Relaxed point defects in Hg2CdTeSe2 (Cmc21)

Each is one defect in a periodic cell, named by the atoms that it adds and removes. Nearby atoms may have rearranged, and its site needn't be the most stable one. Unless it was free, the lattice is the bulk crystal's, which may come from another functional.

One interstitial Ag atom (AgCd2Hg4Se4Te2), relaxed in r2SCAN+rVV10 with the lattice free:
13
Lattice="-0.1708 0.0665 -7.6978 -0.0918 -7.7458 0.0674 -6.4715 11.5393 -0.2514" pbc="T T T"
Cd -6.403 8.989 -7.911
Hg -4.651 4.736 -7.7
Hg -2.155 1.56 -7.633
Ag -2.517 -1.203 -5.12
Se -4.472 4.923 -5.083
Te -6.576 8.915 -5.067
Se -2.254 1.386 -4.993
Cd -6.596 6.233 -4.27
Hg -4.476 2.487 -3.95
Hg -3.107 -0.892 -2.525
Te -6.309 6.327 -1.402
Se -4.215 2.356 -1.247
Se -2.143 -1.381 -0.084

Na in place of one Hg atom (Cd8Hg15NaSe16Te8, charge +1), relaxed in r2SCAN+rVV10:
48
Lattice="0 7.655 -7.2613 0 7.655 7.2613 13.2524 0 0" pbc="T T T"
Na 3.837 7.737 -6.641
Se 2.184 8.975 -4.735
Te 6.601 8.993 -4.661
Se 10.96 8.974 -4.698
Te 13.202 4.996 -4.564
Se 8.814 5.124 -4.557
Se 4.277 5.19 -4.544
Cd 6.577 6.296 -3.802
Hg 10.989 6.507 -3.762
Cd 13.214 9.994 -3.827
Hg 4.255 10.264 -3.725
Hg 1.971 6.654 -3.607
Hg 8.886 10.282 -3.61
Se 9.108 2.613 -0.984
Se 2.286 6.337 -0.974
Te 6.554 6.294 -0.983
Se 10.916 6.505 -1.047
Se 4.39 10.082 -1.031
Te 0.043 10.303 -1.027
Se 8.829 10.266 -0.957
Se 10.769 13.975 -0.993
Te 6.459 14.152 -1.003
Te 0.572 1.81 -0.883
Se 4.374 2.491 -0.871
Hg 11.202 1.155 -0.157
Cd 6.795 1.654 -0.228
Cd 6.667 8.969 -0.203
Cd 13.187 5.813 -0.065
Cd 13.042 12.978 -0.138
Hg 8.87 5.084 0.006
Hg 2.209 8.832 -0.017
Hg 11.003 9.013 -0.023
Hg 8.646 12.732 0.068
Hg 4.372 4.9 0.158
Hg 4.8 12.251 0.243
Te 13.151 5.068 2.596
Te 6.652 8.971 2.623
Se 2.365 9.101 2.607
Se 8.78 5.101 2.662
Se 11.05 8.928 2.656
Se 4.234 5.168 2.791
Cd 6.545 6.262 3.432
Hg 2.058 6.64 3.451
Hg 10.893 6.444 3.602
Cd 0.054 9.938 3.596
Hg 8.93 10.27 3.606
Hg 4.533 10.372 3.8
Se 1.601 7.089 6.176

Na in place of one Hg atom (Cd16Hg31NaSe32Te16, charge -1), relaxed in r2SCAN+rVV10:
96
Lattice="13.2524 -7.655 0 -13.2524 -7.655 0 0 -7.655 -14.5226" pbc="T T T"
Hg -2.238 -14.087 -14.5
Na -10.749 -14.175 -14.409
Se -4.381 -17.884 -11.851
Te -0.002 -17.865 -11.911
Se 4.394 -17.892 -11.856
Se 2.249 -14.066 -11.854
Se 11.008 -14.056 -11.877
Te -6.638 -14.019 -11.906
Te 6.627 -14.031 -11.888
Te 0.022 -10.217 -11.903
Se 4.372 -10.229 -11.868
Se -2.241 -14.058 -11.835
Se -4.364 -10.232 -11.849
Se -11.046 -14.04 -11.718
Cd -6.635 -16.728 -11.108
Cd 6.635 -16.742 -11.099
Cd 0.01 -12.909 -11.087
Cd -0.032 -20.553 -11.024
Hg -2.252 -16.561 -10.898
Hg 2.271 -16.568 -10.907
Hg -4.374 -12.728 -10.89
Hg 4.352 -12.706 -10.899
Hg 8.912 -12.726 -10.903
Hg -2.234 -8.888 -10.912
Hg 2.27 -8.863 -10.855
Hg -8.934 -12.733 -10.849
Te 0.014 -12.753 -8.275
Te -6.618 -8.922 -8.283
Te 6.636 -8.92 -8.287
Se -2.248 -16.542 -8.229
Se 2.252 -16.544 -8.237
Se -8.844 -12.721 -8.179
Se -4.365 -12.721 -8.22
Se 4.383 -12.728 -8.231
Se 8.883 -12.717 -8.23
Se -2.245 -8.892 -8.235
Se 2.246 -8.916 -8.185
Te -0.014 -5.082 -8.22
Cd 0.002 -17.678 -7.466
Cd 6.635 -13.873 -7.485
Cd -0.013 -10.055 -7.456
Cd -6.6 -13.883 -7.439
Hg -2.248 -14.054 -7.255
Hg -8.886 -10.22 -7.259
Hg -4.356 -10.227 -7.256
Hg 4.379 -10.237 -7.26
Hg 8.894 -10.228 -7.256
Hg 2.274 -6.407 -7.278
Hg 2.273 -14.061 -7.237
Hg -2.276 -6.412 -7.232
Te -6.607 -6.397 -4.675
Te -0.01 -2.557 -4.661
Se -2.23 -14.069 -4.595
Se 2.255 -14.068 -4.595
Se -8.846 -10.237 -4.602
Se -4.371 -10.239 -4.593
Te 0.016 -10.215 -4.644
Se 4.388 -10.219 -4.605
Se 8.889 -10.231 -4.594
Se -2.237 -6.415 -4.576
Se 2.257 -6.41 -4.598
Te 6.645 -6.386 -4.634
Cd 0.001 -12.909 -3.784
Cd -6.61 -9.085 -3.798
Cd 6.637 -9.089 -3.827
Cd 0.017 -5.253 -3.839
Hg -4.338 -12.731 -3.619
Hg 4.393 -12.719 -3.643
Hg -10.984 -8.927 -3.636
Hg -2.244 -8.915 -3.622
Hg 2.272 -8.893 -3.604
Hg 11.004 -8.899 -3.59
Hg -4.366 -5.074 -3.634
Hg 4.367 -5.072 -3.634
Te 0.144 -12.763 -0.998
Se -4.343 -12.731 -0.956
Se 4.482 -12.689 -1.018
Se -11.056 -8.972 -1.013
Te -6.643 -8.914 -0.986
Se -2.257 -8.908 -0.957
Te 6.647 -8.898 -1.011
Te 0.012 -5.135 -1.02
Se 4.42 -5.093 -0.966
Se -4.31 -5.049 -0.966
Se 2.247 -8.902 -0.944
Se 11.021 -8.865 -0.938
Cd -0.017 -10.086 -0.225
Cd -6.564 -6.177 -0.219
Cd 6.668 -6.212 -0.177
Cd -0.015 -2.443 -0.211
Hg -2.128 -13.968 -0.05
Hg 4.387 -10.257 -0.021
Hg -4.382 -10.243 -0.004
Hg 2.297 -6.408 -0.004
Hg -4.346 -2.553 0
Hg 4.281 -2.586 -0.041

One interstitial H atom (Cd8HHg16Se16Te8, charge +1), loosely relaxed in r2SCAN+rVV10:
49
Lattice="0 7.655 -7.2613 0 7.655 7.2613 13.2524 0 0" pbc="T T T"
Se 2.296 9.201 -4.751
Te 13.223 5.209 -4.666
Te 6.686 8.886 -4.684
Se 4.43 5.086 -4.624
Se 8.881 5.066 -4.577
Se 10.968 8.887 -4.605
Cd 6.661 6.217 -3.761
Cd 13.17 10.048 -3.817
Hg 10.915 6.45 -3.551
Hg 8.897 10.279 -3.631
Hg 2.296 5.87 -3.368
Hg 4.701 10.249 -3.408
Se 4.331 2.585 -0.994
Te 13.168 2.585 -1.045
Te 6.619 6.363 -0.963
Se 8.846 10.23 -0.972
Te 13.18 10.181 -1.008
Se 2.245 13.986 -1.03
Te 6.679 14.045 -0.996
Se 8.848 2.575 -0.932
Se 10.998 6.391 -0.92
Se 10.997 14.037 -0.946
Se 2.269 6.407 -0.839
Se 4.382 10.235 -0.834
Hg 2.165 1.163 -0.268
Cd 6.575 1.446 -0.243
Cd 0.001 12.886 -0.237
Cd 13.242 5.253 -0.14
Cd 6.647 9.056 -0.144
Hg 10.946 1.201 -0.005
Hg 8.886 5.047 0.029
Hg 10.911 8.87 0.024
Hg 2.18 8.971 0.002
Hg 8.904 12.69 0.032
Hg 4.409 12.798 -0.046
Hg 4.419 5.016 0.089
H 2.416 2.956 2.07
Se 4.387 5.035 2.743
Se 8.86 5.095 2.686
Te 13.167 5.118 2.665
Se 2.232 8.929 2.666
Te 6.666 8.922 2.658
Se 11.002 8.944 2.673
Cd 13.239 10.129 3.387
Cd 6.617 6.232 3.451
Hg 2.224 6.415 3.538
Hg 4.4 10.215 3.594
Hg 10.928 6.487 3.658
Hg 8.905 10.257 3.682

One interstitial H atom (Cd8HHg16Se16Te8, charge -1), loosely relaxed in r2SCAN+rVV10:
49
Lattice="0 7.655 -7.2613 0 7.655 7.2613 13.2524 0 0" pbc="T T T"
Te 13.236 5.131 -4.726
Se 4.396 5.139 -4.635
Se 8.81 5.118 -4.582
Se 2.328 8.919 -4.646
Se 10.954 8.934 -4.646
Te 7.076 9.155 -4.526
Cd 6.586 6.476 -3.943
Cd 0.021 9.97 -3.929
Hg 2.235 6.437 -3.672
Hg 10.969 6.467 -3.707
Hg 4.62 10.022 -3.741
Hg 9.995 11.376 -3.307
H 11.221 11.084 -2.235
Te 13.199 2.531 -1.055
Te 6.561 6.32 -1.085
Te 13.22 10.09 -1.059
Se 10.913 13.982 -1.057
Se 8.843 2.433 -0.993
Se 2.247 6.342 -0.998
Se 11.003 6.389 -1.02
Se 8.609 10.095 -1.024
Se 4.293 10.16 -1.033
Se 2.211 13.989 -0.993
Te 6.623 14.008 -0.959
Se 4.364 2.505 -0.928
Hg 8.882 4.952 -0.262
Cd 13.181 12.825 -0.318
Cd 13.24 5.233 -0.217
Hg 2.19 1.175 -0.061
Hg 10.779 8.935 -0.134
Cd 6.44 8.962 -0.102
Hg 4.358 12.629 -0.061
Hg 11.001 1.084 0.011
Cd 6.576 1.373 -0.01
Hg 4.356 5.005 0.028
Hg 2.203 8.835 0.033
Hg 8.831 12.485 0.028
Se 8.767 5.347 2.435
Te 13.189 5.111 2.604
Se 11.009 9.124 2.558
Se 4.316 4.976 2.684
Se 2.307 8.903 2.697
Te 6.57 8.89 2.685
Cd 0.073 10.108 3.389
Cd 6.498 6.182 3.499
Hg 10.991 6.712 3.509
Hg 2.24 6.38 3.591
Hg 8.815 10.294 3.626
Hg 4.399 10.344 3.673

One interstitial H atom (Cd8HHg16Se16Te8, atomic moments summing to 0.6 μB), loosely relaxed in r2SCAN+rVV10:
49
Lattice="0 7.655 -7.2613 0 7.655 7.2613 13.2524 0 0" pbc="T T T"
Te 13.244 5.101 -4.652
Se 2.374 8.867 -4.654
Te 6.688 8.936 -4.676
Se 4.433 5.062 -4.631
Se 8.885 5.084 -4.622
Se 11.044 8.942 -4.633
Cd 0.141 10.021 -4.021
Cd 6.648 6.241 -3.841
Hg 2.301 6.37 -3.701
Hg 10.98 6.463 -3.689
Hg 4.461 10.305 -3.688
Hg 8.939 10.249 -3.613
H 11.491 11.162 -1.908
Te 12.867 10.37 -1.197
Te 6.666 14.038 -1.058
Te 13.212 2.52 -1.017
Se 4.396 2.602 -0.961
Se 8.826 2.611 -1.028
Se 2.208 6.399 -1.049
Te 6.61 6.402 -1.03
Se 10.989 6.355 -1.015
Se 4.28 10.249 -1.043
Se 2.32 14.056 -0.975
Se 11.015 14.09 -0.953
Se 8.814 10.198 -0.945
Cd 6.508 9.121 -0.256
Cd 6.619 1.415 -0.221
Cd -0.001 5.232 -0.249
Cd 0.064 13.026 -0.176
Hg 2.267 1.253 -0.078
Hg 4.311 5.117 -0.051
Hg 2.061 8.932 -0.056
Hg 10.887 1.27 -0.038
Hg 8.84 5.068 -0.005
Hg 4.454 12.683 -0.028
Hg 8.905 12.7 -0.03
Hg 10.84 8.738 0.1
Te 0.054 5.123 2.571
Se 4.381 5.123 2.618
Te 6.604 8.943 2.567
Se 8.889 5.074 2.653
Se 2.257 8.939 2.666
Se 11.017 8.875 2.713
Cd 6.639 6.242 3.383
Cd 0.014 10.06 3.428
Hg 11.035 6.346 3.647
Hg 2.285 6.48 3.625
Hg 4.365 10.242 3.645
Hg 8.859 10.24 3.559
